Relaxed structures from a DFT study of Ti at the Σ13 (431)[-111] symmetric tilt grain boundary in bcc Mo

They can include metastable forms and reference structures, such as a clean host or a free molecule. Learned potentials proposed many of the starting structures, and made any amorphous part.

A slab (Mo159Ti), relaxed in r2SCAN with the first 24 atoms held:
160
Lattice="10.9146 0 0 -4.5478 9.2756 0 0 0 36.94" pbc="T T F"
Mo -0.585 2.224 16.757
Mo 2.144 2.224 16.757
Mo 4.873 2.224 16.757
Mo 7.601 2.224 16.757
Mo -4.319 8.871 17.565
Mo -1.59 8.871 17.565
Mo 1.139 8.871 17.565
Mo 3.868 8.871 17.565
Mo -0.819 6.332 17.856
Mo 1.911 6.332 17.856
Mo 4.639 6.332 17.856
Mo 7.368 6.332 17.856
Mo 1.452 1.682 19.084
Mo 4.18 1.682 19.084
Mo 6.909 1.682 19.084
Mo 9.638 1.682 19.084
Mo -2.052 4.222 19.363
Mo 0.677 4.222 19.363
Mo 3.405 4.222 19.363
Mo 6.134 4.222 19.363
Mo -2.862 6.845 20.187
Mo -0.134 6.845 20.187
Mo 2.595 6.845 20.187
Mo 5.324 6.845 20.187
Mo -3.422 7.449 6.495
Mo -0.693 7.449 6.495
Mo 2.036 7.449 6.495
Mo 4.764 7.449 6.495
Mo 0.18 5.03 7.017
Mo 2.909 5.03 7.017
Mo 5.637 5.03 7.017
Mo 8.366 5.03 7.017
Mo 1.142 2.528 7.618
Mo 3.87 2.528 7.618
Mo 6.599 2.528 7.618
Mo 9.328 2.528 7.618
Mo 2.034 0.053 8.11
Mo 4.762 0.053 8.11
Mo 7.491 0.053 8.11
Mo 10.22 0.053 8.11
Mo -1.567 6.814 8.769
Mo 1.162 6.814 8.769
Mo 3.89 6.814 8.769
Mo 6.619 6.814 8.769
Mo -0.68 4.312 9.372
Mo 2.049 4.312 9.372
Mo 4.778 4.312 9.372
Mo 7.506 4.312 9.372
Mo 0.264 1.813 9.998
Mo 2.992 1.813 9.998
Mo 5.721 1.813 9.998
Mo 8.45 1.813 9.998
Mo -3.395 8.61 10.602
Mo -0.666 8.61 10.602
Mo 2.063 8.61 10.602
Mo 4.791 8.61 10.602
Mo -2.492 6.098 11.256
Mo 0.237 6.098 11.256
Mo 2.965 6.098 11.256
Mo 5.694 6.098 11.256
Mo -1.597 3.588 11.849
Mo 1.131 3.588 11.849
Mo 3.86 3.588 11.849
Mo 6.589 3.588 11.849
Mo 2.063 1.084 12.498
Mo 4.792 1.084 12.498
Mo 7.521 1.084 12.498
Mo 10.249 1.084 12.498
Mo -1.613 7.887 13.09
Mo 1.115 7.887 13.09
Mo 3.844 7.887 13.09
Mo 6.573 7.887 13.09
Mo -0.674 5.38 13.701
Mo 2.055 5.38 13.7
Mo 4.783 5.38 13.7
Mo 7.512 5.38 13.7
Mo 0.237 2.874 14.312
Mo 2.966 2.874 14.312
Mo 5.694 2.874 14.312
Mo 8.423 2.874 14.312
Mo 1.164 0.369 15.008
Mo 3.893 0.369 15.008
Mo 6.621 0.369 15.008
Mo 9.35 0.369 15.008
Mo -2.529 7.183 15.521
Mo 0.2 7.183 15.521
Mo 2.928 7.183 15.521
Mo 5.657 7.183 15.521
Mo -1.609 4.632 16.149
Mo 1.12 4.632 16.149
Mo 3.849 4.632 16.148
Mo 6.577 4.632 16.149
Mo -3.89 9.256 20.794
Mo -1.16 9.256 20.793
Mo 1.568 9.256 20.791
Mo 4.296 9.255 20.792
Mo -0.262 2.532 21.418
Mo 2.467 2.532 21.415
Mo 5.196 2.532 21.416
Mo 7.925 2.533 21.417
Mo -1.115 4.993 21.931
Mo 1.614 4.993 21.933
Mo 4.341 4.992 21.932
Mo 7.071 4.992 21.931
Mo -2.043 7.498 22.629
Mo 0.688 7.496 22.63
Mo 3.416 7.501 22.628
Mo 6.142 7.499 22.631
Mo 1.594 0.728 23.24
Mo 4.323 0.728 23.238
Mo 7.053 0.728 23.239
Mo 9.78 0.731 23.244
Mo 0.654 3.235 23.847
Mo 3.385 3.233 23.846
Mo 6.112 3.236 23.847
Mo 8.84 3.236 23.851
Mo -0.223 5.71 24.442
Mo 2.51 5.702 24.448
Mo 5.239 5.706 24.441
Mo 7.968 5.709 24.442
Mo -3.878 8.21 25.09
Mo -1.145 8.211 25.087
Mo 1.579 8.21 25.091
Mo 4.307 8.211 25.094
Mo -0.223 1.447 25.681
Mo 2.502 1.446 25.685
Mo 5.238 1.444 25.677
Mo 7.956 1.446 25.684
Mo -1.125 3.954 26.337
Mo 1.603 3.97 26.316
Mo 4.332 3.955 26.335
Mo 7.057 3.962 26.337
Mo -2.02 6.447 26.948
Mo 0.71 6.437 26.943
Mo 3.442 6.438 26.942
Mo 6.166 6.435 26.942
Mo -2.958 8.921 27.558
Mo -0.229 8.933 27.57
Mo 2.497 8.932 27.569
Mo 5.232 8.941 27.569
Ti 0.706 2.167 28.155
Mo 3.433 2.162 28.152
Mo 6.154 2.162 28.178
Mo 8.883 2.161 28.164
Mo -0.244 4.679 28.826
Mo 2.48 4.661 28.82
Mo 5.209 4.677 28.83
Mo 7.932 4.675 28.83
Mo -1.136 7.145 29.325
Mo 4.315 7.146 29.325
Mo 1.596 7.155 29.322
Mo 7.039 7.151 29.324
Mo 2.425 0.399 29.909
Mo 5.174 0.377 29.919
Mo 7.91 0.375 29.919
Mo 10.633 0.367 29.933
Mo -1.137 2.788 30.412
Mo 7.019 2.796 30.447
Mo 1.631 2.799 30.468
Mo 4.267 2.803 30.453
